Relaxed structures: P63/mcm Sc5Si3(10-10) on Pmc21 InGaN2(100) [wurtzite (11-20)]

2 cells of Sc5Si3(10-10) on 3 of InGaN2(100), with [0001] along [010]; the film is strained by +3.7% and +0.4% in the plane and −0.8% along its normal. The learned potential PET-MAD placed the film on the substrate, for up to three pairs of terminations. DFT then relaxed up to 6 Å on each side of the interface, with the rest of the substrate held and the rest of the film rigid, and the same atoms of each slab alone.

The interface (42 Ga, 42 In, 84 N, 40 Sc and 24 Si atoms), relaxed in r2SCAN+rVV10:
232
Lattice="0 5.8485 0 -16.349 0 0 0 0 50.4" pbc="T T F"
N -14.458 2.066 7.497
N -9.008 2.066 7.497
N -3.558 2.066 7.497
N -11.733 3.784 7.493
N -6.283 3.784 7.493
N -0.834 3.784 7.493
Ga -16.259 2.215 7.82
Ga -10.81 2.215 7.82
Ga -5.36 2.215 7.82
Ga -13.533 3.635 7.82
Ga -8.083 3.635 7.82
Ga -2.634 3.635 7.82
In -13.644 0.974 9.132
In -8.194 0.974 9.132
In -2.745 0.974 9.132
In -10.919 4.876 9.131
In -5.47 4.876 9.131
In -0.02 4.876 9.131
N -11.477 1.088 9.238
N -6.027 1.088 9.238
N -0.578 1.088 9.238
N -14.2 4.763 9.238
N -8.751 4.763 9.238
N -3.301 4.763 9.238
Ga -16.339 2.002 10.91
Ga -10.889 2.002 10.91
Ga -5.44 2.002 10.91
N -14.393 2.067 10.86
N -8.943 2.067 10.86
N -3.494 2.067 10.86
Ga -13.613 3.847 10.91
N -11.667 3.783 10.857
Ga -8.164 3.847 10.91
N -6.217 3.783 10.857
Ga -2.714 3.847 10.91
N -0.767 3.783 10.857
In -13.623 1.012 12.545
In -8.173 1.012 12.545
In -2.724 1.012 12.545
N -11.453 1.078 12.545
N -6.003 1.078 12.545
N -0.553 1.078 12.545
N -14.177 4.771 12.545
In -10.898 4.837 12.545
N -8.728 4.771 12.545
In -5.449 4.837 12.545
N -3.278 4.771 12.545
In 0.001 4.837 12.545
Ga -16.341 1.987 14.216
Ga -10.892 1.987 14.216
Ga -5.442 1.987 14.216
N -14.398 2.085 14.216
N -8.948 2.085 14.216
N -3.499 2.085 14.216
N -11.673 3.763 14.216
N -6.223 3.763 14.216
N -0.774 3.763 14.216
Ga -13.617 3.862 14.216
Ga -8.167 3.862 14.216
Ga -2.717 3.862 14.216
In -13.623 1.012 15.886
In -8.173 1.012 15.886
In -2.724 1.012 15.886
N -11.453 1.078 15.886
N -6.003 1.078 15.886
N -0.553 1.078 15.886
N -14.177 4.771 15.886
In -10.898 4.837 15.886
N -8.728 4.771 15.886
In -5.449 4.837 15.886
N -3.278 4.771 15.886
In 0.001 4.837 15.886
Ga -16.341 1.987 17.557
Ga -10.892 1.987 17.557
Ga -5.442 1.987 17.557
N -14.398 2.085 17.557
N -8.948 2.085 17.557
N -3.499 2.085 17.557
N -11.673 3.763 17.557
N -6.223 3.763 17.557
N -0.774 3.763 17.557
Ga -13.617 3.862 17.557
Ga -8.167 3.862 17.557
Ga -2.717 3.862 17.557
In -13.623 1.012 19.227
In -8.173 1.012 19.227
In -2.724 1.012 19.227
N -11.453 1.078 19.227
N -6.003 1.078 19.227
N -0.553 1.078 19.227
N -14.177 4.771 19.227
In -10.898 4.837 19.227
N -8.728 4.771 19.227
In -5.449 4.837 19.227
N -3.278 4.771 19.227
In 0.001 4.837 19.227
Ga -16.341 1.987 20.898
Ga -10.892 1.987 20.898
Ga -5.442 1.987 20.898
N -14.398 2.085 20.898
N -8.948 2.085 20.898
N -3.499 2.085 20.898
N -11.673 3.763 20.898
N -6.223 3.763 20.898
N -0.774 3.763 20.898
Ga -13.617 3.862 20.898
Ga -8.167 3.862 20.898
Ga -2.717 3.862 20.898
In -13.623 1.012 22.568
In -8.173 1.012 22.568
In -2.724 1.012 22.568
N -11.453 1.078 22.568
N -6.003 1.078 22.568
N -0.553 1.078 22.568
N -14.177 4.771 22.568
In -10.898 4.837 22.568
N -8.728 4.771 22.568
In -5.449 4.837 22.568
N -3.278 4.771 22.568
In 0.001 4.837 22.568
Ga -16.341 1.987 24.239
Ga -10.892 1.987 24.239
Ga -5.442 1.987 24.239
N -14.398 2.085 24.239
N -8.948 2.085 24.239
N -3.499 2.085 24.239
N -11.673 3.763 24.239
N -6.223 3.763 24.239
N -0.774 3.763 24.239
Ga -13.617 3.862 24.239
Ga -8.167 3.862 24.239
Ga -2.717 3.862 24.239
In -8.178 1.007 25.929
N -6.008 1.004 25.852
In -2.731 0.959 25.897
In -13.637 1.077 25.945
N -11.47 1.132 25.909
N -0.565 1.078 25.881
N -3.295 4.717 25.91
N -14.182 4.844 25.852
N -8.74 4.77 25.881
In -5.462 4.771 25.945
In -0.004 4.841 25.929
In -10.906 4.889 25.897
Ga -5.441 1.818 27.526
Ga -0.06 1.997 27.541
Ga -10.91 2.081 27.545
N -14.46 2.267 27.55
N -6.286 3.58 27.549
Ga -2.736 3.767 27.545
Ga -8.235 3.851 27.541
Ga -13.615 4.03 27.526
N -3.493 1.966 27.621
N -8.966 2.059 27.611
N -0.792 3.788 27.611
N -11.668 3.882 27.622
N -5.945 0.815 29.118
N -0.594 1.04 29.149
N -8.768 4.807 29.149
N -14.121 5.032 29.117
N -11.567 1.283 29.186
N -3.392 4.564 29.186
In -2.807 0.824 29.342
In -13.786 1.382 29.305
In -5.612 4.466 29.305
In -10.981 5.023 29.342
In -8.209 1.154 29.413
In -0.035 4.693 29.413
Sc -11.382 2.297 30.945
Sc -3.208 3.548 30.944
Sc -5.589 0.834 31.086
Sc -0.328 1.461 31.133
Sc -8.503 4.384 31.132
Sc -13.765 5.012 31.085
Si -14.084 2.402 31.977
Si -5.91 3.443 31.975
Si -2.796 0.375 32.179
Si -10.971 5.471 32.177
Sc -8.603 1.428 32.28
Sc -0.431 4.416 32.281
Si -14.974 0.178 33.437
Si -1.99 2.633 33.421
Si -10.164 3.208 33.421
Si -6.799 5.664 33.435
Sc -12.36 1.347 33.887
Sc -4.183 4.495 33.88
Sc -4.517 1.556 33.977
Sc -12.692 4.285 33.966
Sc -15.632 2.779 34.51
Sc -7.459 3.062 34.509
Sc -1.262 0.144 34.604
Sc -9.436 5.699 34.602
Si -13.45 2.932 36.153
Sc -10.477 2.922 36.153
Si -5.276 2.932 36.153
Sc -2.303 2.922 36.153
Sc -14.636 5.837 36.155
Si -11.664 5.84 36.154
Sc -6.462 5.837 36.155
Si -3.49 5.84 36.154
Sc -15.661 2.914 37.795
Sc -7.486 2.914 37.795
Sc -9.453 5.845 37.794
Sc -1.279 5.845 37.794
Sc -12.555 1.458 38.401
Sc -4.38 1.458 38.401
Sc -12.556 4.383 38.408
Sc -4.382 4.383 38.408
Si -10.079 2.92 38.784
Si -1.904 2.92 38.784
Si -15.034 5.844 38.785
Si -6.859 5.844 38.785
Si -14.131 2.917 40.328
Si -5.957 2.917 40.328
Si -10.98 5.844 40.332
Si -2.805 5.844 40.332
Sc -8.471 1.456 40.618
Sc -0.297 1.456 40.618
Sc -8.474 4.381 40.614
Sc -0.3 4.381 40.614
Sc -11.552 2.919 41.197
Sc -3.377 2.919 41.197
Sc -13.563 5.842 41.197
Sc -5.388 5.842 41.197
Si -9.524 2.916 42.798
Si -1.35 2.916 42.798
Si -15.591 5.84 42.8
Si -7.417 5.84 42.8
Sc -15.03 2.932 42.923
Sc -6.855 2.932 42.923
Sc -10.085 5.844 42.926
Sc -1.911 5.844 42.926

The strained slab of P63/mcm Sc5Si3(10-10) alone (40 Sc and 24 Si atoms), relaxed in r2SCAN+rVV10:
64
Lattice="0 5.8485 0 -16.349 0 0 0 0 25.6" pbc="T T F"
Sc -11.473 2.914 6.939
Sc -3.299 2.914 6.939
Sc -13.627 5.842 6.939
Sc -5.453 5.842 6.939
Sc -8.465 1.452 7.445
Sc -0.291 1.452 7.445
Sc -8.462 4.376 7.447
Sc -0.288 4.376 7.447
Si -14.127 2.912 7.577
Si -5.952 2.912 7.577
Si -10.974 5.839 7.577
Si -2.8 5.839 7.577
Si -10.051 2.914 9.243
Si -1.877 2.914 9.243
Si -15.05 5.841 9.243
Si -6.875 5.841 9.243
Sc -12.55 1.453 9.6
Sc -4.375 1.453 9.6
Sc -12.551 4.377 9.592
Sc -4.377 4.377 9.592
Sc -15.642 2.912 10.218
Sc -7.467 2.912 10.218
Sc -9.459 5.839 10.218
Sc -1.285 5.839 10.218
Si -13.444 2.925 11.875
Sc -10.471 2.915 11.875
Si -5.269 2.925 11.875
Sc -2.296 2.915 11.875
Sc -14.63 5.831 11.877
Si -11.658 5.833 11.875
Sc -6.455 5.831 11.877
Si -3.483 5.833 11.875
Sc -15.654 2.907 13.517
Sc -7.479 2.907 13.517
Sc -9.447 5.839 13.516
Sc -1.272 5.839 13.516
Sc -12.548 1.451 14.122
Sc -4.374 1.451 14.122
Sc -12.55 4.377 14.13
Sc -4.375 4.377 14.13
Si -10.072 2.913 14.506
Si -1.898 2.913 14.506
Si -15.027 5.838 14.507
Si -6.853 5.838 14.507
Si -14.125 2.91 16.05
Si -5.95 2.91 16.05
Si -10.973 5.838 16.053
Si -2.799 5.838 16.053
Sc -8.465 1.45 16.34
Sc -0.29 1.45 16.34
Sc -8.468 4.375 16.336
Sc -0.293 4.375 16.336
Sc -11.545 2.912 16.919
Sc -3.371 2.912 16.919
Sc -13.557 5.835 16.919
Sc -5.382 5.835 16.919
Si -9.518 2.91 18.52
Si -1.343 2.91 18.52
Si -15.585 5.833 18.521
Si -7.41 5.833 18.521
Sc -15.023 2.926 18.644
Sc -6.849 2.926 18.644
Sc -10.079 5.838 18.648
Sc -1.904 5.838 18.648

The interface (42 Ga, 42 In, 84 N, 40 Sc and 24 Si atoms), relaxed in r2SCAN+rVV10:
232
Lattice="0 5.8485 0 -16.349 0 0 0 0 50.4" pbc="T T F"
N -11.459 1.085 7.59
N -6.009 1.085 7.59
N -0.559 1.085 7.59
N -14.184 4.765 7.591
N -8.734 4.765 7.591
N -3.285 4.765 7.591
In -13.51 0.889 7.699
In -8.06 0.889 7.699
In -2.61 0.889 7.699
In -16.236 4.96 7.696
In -10.787 4.96 7.696
In -5.337 4.96 7.696
Ga -16.347 1.978 9.208
Ga -10.898 1.978 9.208
Ga -5.448 1.978 9.208
N -14.403 2.096 9.2
N -8.953 2.096 9.2
N -3.503 2.096 9.2
N -11.678 3.754 9.199
N -6.228 3.754 9.199
N -0.779 3.754 9.199
Ga -13.622 3.872 9.208
Ga -8.172 3.872 9.208
Ga -2.723 3.872 9.208
In -13.62 1.014 10.908
In -8.17 1.014 10.908
In -2.72 1.014 10.908
N -11.445 1.08 10.907
N -5.995 1.08 10.907
N -0.546 1.08 10.907
In -16.345 4.834 10.907
N -14.171 4.769 10.908
In -10.895 4.834 10.907
N -8.721 4.769 10.908
In -5.446 4.834 10.907
N -3.271 4.769 10.908
Ga -16.341 1.987 12.568
Ga -10.892 1.987 12.568
Ga -5.442 1.987 12.568
N -14.398 2.085 12.568
N -8.948 2.085 12.568
N -3.499 2.085 12.568
N -11.673 3.763 12.568
N -6.223 3.763 12.568
N -0.774 3.763 12.568
Ga -13.617 3.862 12.568
Ga -8.167 3.862 12.568
Ga -2.717 3.862 12.568
In -13.623 1.012 14.238
In -8.173 1.012 14.238
In -2.724 1.012 14.238
N -11.453 1.078 14.238
N -6.003 1.078 14.238
N -0.553 1.078 14.238
N -14.177 4.771 14.238
In -10.898 4.837 14.238
N -8.728 4.771 14.238
In -5.449 4.837 14.238
N -3.278 4.771 14.238
In 0.001 4.837 14.238
Ga -16.341 1.987 15.909
Ga -10.892 1.987 15.909
Ga -5.442 1.987 15.909
N -14.398 2.085 15.909
N -8.948 2.085 15.909
N -3.499 2.085 15.909
N -11.673 3.763 15.909
N -6.223 3.763 15.909
N -0.774 3.763 15.909
Ga -13.617 3.862 15.909
Ga -8.167 3.862 15.909
Ga -2.717 3.862 15.909
In -13.623 1.012 17.579
In -8.173 1.012 17.579
In -2.724 1.012 17.579
N -11.453 1.078 17.579
N -6.003 1.078 17.579
N -0.553 1.078 17.579
N -14.177 4.771 17.579
In -10.898 4.837 17.579
N -8.728 4.771 17.579
In -5.449 4.837 17.579
N -3.278 4.771 17.579
In 0.001 4.837 17.579
Ga -16.341 1.987 19.25
Ga -10.892 1.987 19.25
Ga -5.442 1.987 19.25
N -14.398 2.085 19.25
N -8.948 2.085 19.25
N -3.499 2.085 19.25
N -11.673 3.763 19.25
N -6.223 3.763 19.25
N -0.774 3.763 19.25
Ga -13.617 3.862 19.25
Ga -8.167 3.862 19.25
Ga -2.717 3.862 19.25
In -13.623 1.012 20.921
In -8.173 1.012 20.921
In -2.724 1.012 20.921
N -11.453 1.078 20.921
N -6.003 1.078 20.921
N -0.553 1.078 20.921
N -14.177 4.771 20.921
In -10.898 4.837 20.921
N -8.728 4.771 20.921
In -5.449 4.837 20.921
N -3.278 4.771 20.921
In 0.001 4.837 20.921
Ga -16.341 1.987 22.591
Ga -10.892 1.987 22.591
Ga -5.442 1.987 22.591
N -14.398 2.085 22.591
N -8.948 2.085 22.591
N -3.499 2.085 22.591
N -11.673 3.763 22.591
N -6.223 3.763 22.591
N -0.774 3.763 22.591
Ga -13.617 3.862 22.591
Ga -8.167 3.862 22.591
Ga -2.717 3.862 22.591
In -13.623 1.012 24.262
In -8.173 1.012 24.262
In -2.724 1.012 24.262
N -11.453 1.078 24.262
N -6.003 1.078 24.262
N -0.553 1.078 24.262
N -14.177 4.771 24.262
In -10.898 4.837 24.262
N -8.728 4.771 24.262
In -5.449 4.837 24.262
N -3.278 4.771 24.262
In 0.001 4.837 24.262
Ga -16.343 2.022 25.902
Ga -10.894 1.984 25.902
Ga -5.444 1.952 25.924
N -8.949 2.064 25.932
N -3.509 2.084 25.946
N -11.687 3.758 25.933
Ga -8.161 3.828 25.893
N -0.778 3.787 25.927
Ga -13.62 3.897 25.915
Ga -2.724 3.865 25.903
N -14.392 2.121 25.983
N -6.213 3.732 25.995
N -11.471 1.078 27.525
N -0.603 1.119 27.514
N -8.783 4.741 27.487
N -3.308 4.779 27.513
N -14.194 4.94 27.537
N -6.033 0.923 27.561
In -8.212 0.958 27.606
In -2.782 1.035 27.634
In -10.955 4.823 27.601
In -0.024 4.904 27.586
In -13.635 1.194 27.769
In -5.465 4.663 27.791
Ga -5.577 1.681 29.236
Ga -0.154 1.929 29.233
N -0.742 3.811 29.23
Ga -8.362 3.928 29.199
Ga -2.661 4.03 29.244
Ga -13.704 4.17 29.2
Ga -10.855 1.855 29.256
N -8.918 2.051 29.269
N -3.59 2.08 29.411
N -11.752 3.75 29.361
N -14.457 2.323 29.539
N -6.303 3.559 29.598
Sc -2.835 0.669 30.835
Sc -11.08 5.154 30.778
Sc -4.651 3.4 30.947
Sc -12.925 2.381 30.966
Sc -0.005 4.242 31.111
Sc -8.442 1.476 31.214
Sc -7.501 4.432 31.654
Si -5.479 0.44 31.847
Sc -15.969 1.305 31.828
Si -13.675 5.473 31.784
Si -10.311 3.09 32.293
Si -2.182 3.076 32.267
Si -6.253 2.72 33.292
Si -14.44 2.908 33.338
Si -9.575 5.557 33.257
Si -1.408 5.613 33.275
Sc -11.921 1.341 33.779
Sc -3.715 1.502 33.811
Sc -3.968 4.43 33.838
Sc -12.074 4.279 33.87
Sc -6.965 0.075 34.378
Sc -15.108 5.716 34.372
Sc -8.794 2.925 34.461
Sc -0.649 2.92 34.462
Sc -14.082 2.881 36.035
Si -11.109 2.883 36.033
Sc -5.907 2.881 36.035
Si -2.935 2.883 36.033
Si -12.895 5.823 36.033
Sc -9.922 5.814 36.032
Si -4.721 5.823 36.033
Sc -1.748 5.814 36.032
Sc -8.898 2.888 37.674
Sc -0.724 2.888 37.674
Sc -15.106 5.806 37.675
Sc -6.931 5.806 37.675
Sc -12.001 1.426 38.288
Sc -3.827 1.426 38.288
Sc -12 4.35 38.28
Sc -3.826 4.35 38.28
Si -14.479 2.887 38.665
Si -6.304 2.887 38.665
Si -9.524 5.812 38.664
Si -1.349 5.812 38.664
Si -10.425 2.888 40.211
Si -2.251 2.888 40.211
Si -13.576 5.809 40.208
Si -5.402 5.809 40.208
Sc -16.094 1.425 40.494
Sc -7.92 1.425 40.494
Sc -16.091 4.348 40.498
Sc -7.916 4.348 40.498
Sc -13.008 2.885 41.077
Sc -4.834 2.885 41.077
Sc -10.997 5.81 41.077
Sc -2.822 5.81 41.077
Si -15.036 2.883 42.679
Si -6.862 2.883 42.679
Si -8.97 5.808 42.678
Si -0.795 5.808 42.678
Sc -9.53 2.887 42.806
Sc -1.356 2.887 42.806
Sc -14.475 5.824 42.802
Sc -6.3 5.824 42.802

The interface (42 Ga, 42 In, 84 N, 40 Sc and 24 Si atoms), relaxed in r2SCAN+rVV10:
232
Lattice="0 5.8485 0 -16.349 0 0 0 0 50.4" pbc="T T F"
N -14.458 2.066 7.361
N -9.008 2.066 7.361
N -3.558 2.066 7.361
N -11.733 3.784 7.357
N -6.283 3.784 7.357
N -0.834 3.784 7.357
Ga -16.259 2.215 7.684
Ga -10.81 2.215 7.684
Ga -5.36 2.215 7.684
Ga -13.533 3.635 7.683
Ga -8.083 3.635 7.683
Ga -2.634 3.635 7.683
In -13.644 0.974 8.996
In -8.194 0.974 8.996
In -2.745 0.974 8.996
In -10.919 4.876 8.994
In -5.47 4.876 8.994
In -0.02 4.876 8.994
N -11.477 1.088 9.101
N -6.027 1.088 9.101
N -0.578 1.088 9.101
N -14.2 4.763 9.101
N -8.751 4.763 9.101
N -3.301 4.763 9.101
N -14.393 2.067 10.723
N -8.943 2.067 10.723
N -3.494 2.067 10.723
N -11.667 3.783 10.721
N -6.217 3.783 10.721
N -0.767 3.783 10.721
Ga -16.339 2.002 10.774
Ga -10.889 2.002 10.774
Ga -5.44 2.002 10.774
Ga -13.613 3.847 10.773
Ga -8.164 3.847 10.773
Ga -2.714 3.847 10.773
In -13.623 1.012 12.409
In -8.173 1.012 12.409
In -2.724 1.012 12.409
N -11.453 1.078 12.409
N -6.003 1.078 12.409
N -0.553 1.078 12.409
N -14.177 4.771 12.409
In -10.898 4.837 12.409
N -8.728 4.771 12.409
In -5.449 4.837 12.409
N -3.278 4.771 12.409
In 0.001 4.837 12.409
Ga -16.341 1.987 14.079
Ga -10.892 1.987 14.079
Ga -5.442 1.987 14.079
N -14.398 2.085 14.079
N -8.948 2.085 14.079
N -3.499 2.085 14.079
N -11.673 3.763 14.079
N -6.223 3.763 14.079
N -0.774 3.763 14.079
Ga -13.617 3.862 14.079
Ga -8.167 3.862 14.079
Ga -2.717 3.862 14.079
In -13.623 1.012 15.75
In -8.173 1.012 15.75
In -2.724 1.012 15.75
N -11.453 1.078 15.75
N -6.003 1.078 15.75
N -0.553 1.078 15.75
N -14.177 4.771 15.75
In -10.898 4.837 15.75
N -8.728 4.771 15.75
In -5.449 4.837 15.75
N -3.278 4.771 15.75
In 0.001 4.837 15.75
Ga -16.341 1.987 17.42
Ga -10.892 1.987 17.42
Ga -5.442 1.987 17.42
N -14.398 2.085 17.42
N -8.948 2.085 17.42
N -3.499 2.085 17.42
N -11.673 3.763 17.42
N -6.223 3.763 17.42
N -0.774 3.763 17.42
Ga -13.617 3.862 17.42
Ga -8.167 3.862 17.42
Ga -2.717 3.862 17.42
In -13.623 1.012 19.091
In -8.173 1.012 19.091
In -2.724 1.012 19.091
N -11.453 1.078 19.091
N -6.003 1.078 19.091
N -0.553 1.078 19.091
N -14.177 4.771 19.091
In -10.898 4.837 19.091
N -8.728 4.771 19.091
In -5.449 4.837 19.091
N -3.278 4.771 19.091
In 0.001 4.837 19.091
Ga -16.341 1.987 20.761
Ga -10.892 1.987 20.761
Ga -5.442 1.987 20.761
N -14.398 2.085 20.761
N -8.948 2.085 20.761
N -3.499 2.085 20.761
N -11.673 3.763 20.761
N -6.223 3.763 20.761
N -0.774 3.763 20.761
Ga -13.617 3.862 20.761
Ga -8.167 3.862 20.761
Ga -2.717 3.862 20.761
In -13.623 1.012 22.432
In -8.173 1.012 22.432
In -2.724 1.012 22.432
N -11.453 1.078 22.432
N -6.003 1.078 22.432
N -0.553 1.078 22.432
N -14.177 4.771 22.432
In -10.898 4.837 22.432
N -8.728 4.771 22.432
In -5.449 4.837 22.432
N -3.278 4.771 22.432
In 0.001 4.837 22.432
Ga -16.341 1.987 24.102
Ga -10.892 1.987 24.102
Ga -5.442 1.987 24.102
N -14.398 2.085 24.102
N -8.948 2.085 24.102
N -3.499 2.085 24.102
N -11.673 3.763 24.102
N -6.223 3.763 24.102
N -0.774 3.763 24.102
Ga -13.617 3.862 24.102
Ga -8.167 3.862 24.102
Ga -2.717 3.862 24.102
In -2.689 0.998 25.73
N -0.532 1.022 25.734
N -6.039 1.089 25.733
N -3.302 4.79 25.72
In -5.464 4.871 25.735
In -13.611 1.023 25.806
In -8.213 1.013 25.782
N -11.442 1.1 25.807
In -16.297 4.801 25.765
N -14.139 4.767 25.794
In -10.928 4.835 25.822
N -8.749 4.768 25.783
N -0.814 3.643 27.334
Ga -2.741 3.869 27.346
Ga -16.324 1.889 27.404
Ga -5.439 2.011 27.352
N -3.504 2.105 27.358
N -6.246 3.774 27.386
Ga -10.93 2.006 27.505
N -14.396 2.092 27.47
N -8.97 2.091 27.47
N -11.665 3.807 27.548
Ga -13.611 3.871 27.494
Ga -8.196 3.882 27.463
N -5.914 1.131 28.988
In -2.691 1.087 29.004
In -5.457 4.847 29.002
N -3.264 4.806 28.978
In -8.127 1.045 29.118
N -0.491 0.96 29.057
In -0.213 4.552 29.098
N -14.277 4.79 29.095
N -11.549 1.127 29.182
N -8.696 4.716 29.208
In -13.886 1.176 29.343
In -10.97 4.778 29.36
Si -11.076 1.668 30.846
Sc -8.694 3.373 30.884
Si -14.228 4.486 30.868
Sc -5.753 1.538 30.991
Sc -3.231 4.639 31.026
Sc -0.296 0.513 31.106
Si -2.976 1.871 31.364
Si -6.034 4.388 31.399
Sc -8.762 0.247 31.724
Sc -0.343 3.275 31.763
Sc -13.612 1.803 32.18
Sc -11.742 4.62 32.173
Sc -10.731 1.742 33.52
Sc -14.628 4.73 33.517
Si -7.693 1.818 33.622
Si -15.831 1.605 33.697
Si -9.521 4.419 33.666
Si -1.351 4.804 33.653
Sc -2.287 1.641 33.761
Sc -6.757 4.643 33.76
Sc -13.636 1.71 35.335
Sc -11.732 4.609 35.324
Sc -5.585 1.711 35.37
Sc -3.458 4.662 35.382
Sc -8.664 0.252 35.831
Sc -0.39 3.202 35.84
Sc -0.392 0.255 35.98
Sc -8.61 3.152 35.973
Si -11.083 1.725 36.327
Si -2.909 1.725 36.327
Si -14.295 4.642 36.323
Si -6.121 4.642 36.323
Si -15.169 1.723 37.75
Si -6.994 1.723 37.75
Si -10.207 4.637 37.752
Si -2.032 4.637 37.752
Sc -12.69 0.258 38.164
Sc -4.515 0.258 38.164
Sc -12.693 3.183 38.17
Sc -4.518 3.183 38.17
Sc -9.574 1.718 38.759
Sc -1.399 1.718 38.759
Sc -15.805 4.642 38.758
Sc -7.63 4.642 38.758
Sc -14.768 1.718 40.408
Si -11.738 1.718 40.398
Sc -6.594 1.718 40.408
Si -3.563 1.718 40.398
Si -13.644 4.646 40.399
Sc -10.611 4.641 40.407
Si -5.469 4.646 40.399
Sc -2.436 4.641 40.407
Sc -9.553 1.719 42.178
Sc -1.378 1.719 42.178
Sc -15.829 4.638 42.184
Sc -7.655 4.638 42.184
Sc -12.69 0.257 42.572
Sc -4.515 0.257 42.572
Sc -12.688 3.179 42.568
Sc -4.514 3.179 42.568
Si -15.026 1.724 43.043
Si -6.852 1.724 43.043
Si -10.35 4.642 43.041
Si -2.175 4.642 43.041

The strained slab of P63/mcm Sc5Si3(10-10) alone (40 Sc and 24 Si atoms), relaxed in r2SCAN+rVV10:
64
Lattice="0 5.8485 0 -16.349 0 0 0 0 25.6" pbc="T T F"
Si -10.897 1.712 6.794
Si -2.722 1.722 6.794
Si -14.451 4.637 6.792
Si -6.277 4.637 6.793
Sc -8.581 0.26 7.279
Sc -0.409 0.261 7.276
Sc -8.593 3.184 7.283
Sc -0.416 3.185 7.285
Sc -13.62 1.735 7.649
Sc -5.446 1.727 7.649
Sc -3.554 4.647 7.648
Sc -11.729 4.66 7.648
Si -15.814 1.72 9.428
Sc -10.702 1.724 9.422
Si -7.639 1.722 9.428
Sc -2.527 1.722 9.422
Sc -14.646 4.649 9.42
Si -9.534 4.65 9.428
Sc -6.472 4.647 9.42
Si -1.359 4.652 9.428
Sc -13.652 1.723 11.059
Sc -5.477 1.724 11.059
Sc -11.695 4.646 11.06
Sc -3.521 4.647 11.06
Sc -8.588 0.261 11.644
Sc -0.413 0.262 11.644
Sc -8.585 3.185 11.639
Sc -0.411 3.186 11.638
Si -11.068 1.73 12.09
Si -2.893 1.73 12.09
Si -14.28 4.646 12.087
Si -6.105 4.646 12.087
Si -15.153 1.728 13.513
Si -6.979 1.728 13.513
Si -10.191 4.641 13.515
Si -2.017 4.641 13.515
Sc -12.675 0.263 13.927
Sc -4.5 0.263 13.927
Sc -12.677 3.188 13.934
Sc -4.503 3.188 13.934
Sc -9.558 1.722 14.522
Sc -1.384 1.722 14.522
Sc -15.79 4.646 14.521
Sc -7.615 4.646 14.521
Sc -14.753 1.723 16.171
Si -11.722 1.722 16.161
Sc -6.578 1.723 16.171
Si -3.548 1.722 16.161
Sc -10.595 4.645 16.17
Sc -2.421 4.645 16.17
Si -13.628 4.65 16.163
Si -5.454 4.65 16.163
Sc -9.537 1.723 17.941
Sc -1.363 1.723 17.941
Sc -15.814 4.643 17.947
Sc -7.639 4.643 17.947
Sc -12.675 0.262 18.335
Sc -4.5 0.262 18.335
Sc -12.673 3.184 18.331
Sc -4.498 3.184 18.331
Si -15.011 1.728 18.806
Si -6.836 1.728 18.806
Si -10.334 4.646 18.804
Si -2.16 4.646 18.804
